Relaxed surfaces of Sc6GeTe5 (C2/m)

Miller indices refer to the conventional cell with roughly a = 7.2 Å, b = 12.4 Å, c = 7.2 Å, beta = 109.4°. A slab's termination, or an adsorbate's site, needn't be the most stable one. Unless it was free, the lattice is the bulk crystal's, which may come from another functional.

A (131) slab (4 Ge, 24 Sc and 20 Te atoms), relaxed in r2SCAN:
48
Lattice="9.2295 0 0 3.6723 11.0872 0 0 0 24.1901" pbc="T T F"
Te 9.218 0.033 7.395
Te 1.863 5.531 7.434
Te 5.53 7.375 7.384
Te 9.181 9.267 7.46
Ge 7.356 3.707 7.644
Te 3.637 1.852 7.665
Sc 8.238 6.242 7.941
Sc 6.526 1.159 7.968
Sc 9.882 2.88 7.953
Sc 4.823 4.563 7.983
Sc 6.369 10.119 8.017
Sc 11.986 8.334 8.078
Sc 7.378 3.725 10.361
Sc 11.114 5.794 10.407
Sc 5.289 7.502 10.374
Sc 9.472 9.157 10.409
Sc 3.639 10.836 10.38
Ge 11.982 8.315 10.698
Te 6.489 0.918 10.788
Sc 3.708 1.874 10.782
Te 0.924 2.777 10.765
Te 4.6 4.664 10.807
Te 8.234 6.516 10.768
Te 6.518 10.152 10.812
Te 9.171 0.037 13.378
Te 7.455 3.673 13.422
Te 1.86 5.525 13.383
Te 5.536 7.412 13.425
Sc 11.982 8.315 13.408
Te 9.201 9.271 13.402
Ge 3.707 1.874 13.492
Sc 6.218 1.032 13.781
Sc 1.171 2.687 13.817
Sc 4.576 4.395 13.783
Sc 8.312 6.465 13.829
Sc 6.493 10.44 13.81
Sc 3.704 1.855 16.112
Sc 0.091 0.07 16.173
Sc 7.451 3.947 16.249
Sc 10.866 5.626 16.207
Sc 5.808 7.309 16.237
Sc 9.163 9.03 16.222
Ge 8.334 6.482 16.546
Te 2.823 8.337 16.525
Te 6.508 0.922 16.73
Te 10.16 2.814 16.806
Te 4.597 4.658 16.756
Te 6.471 10.156 16.795
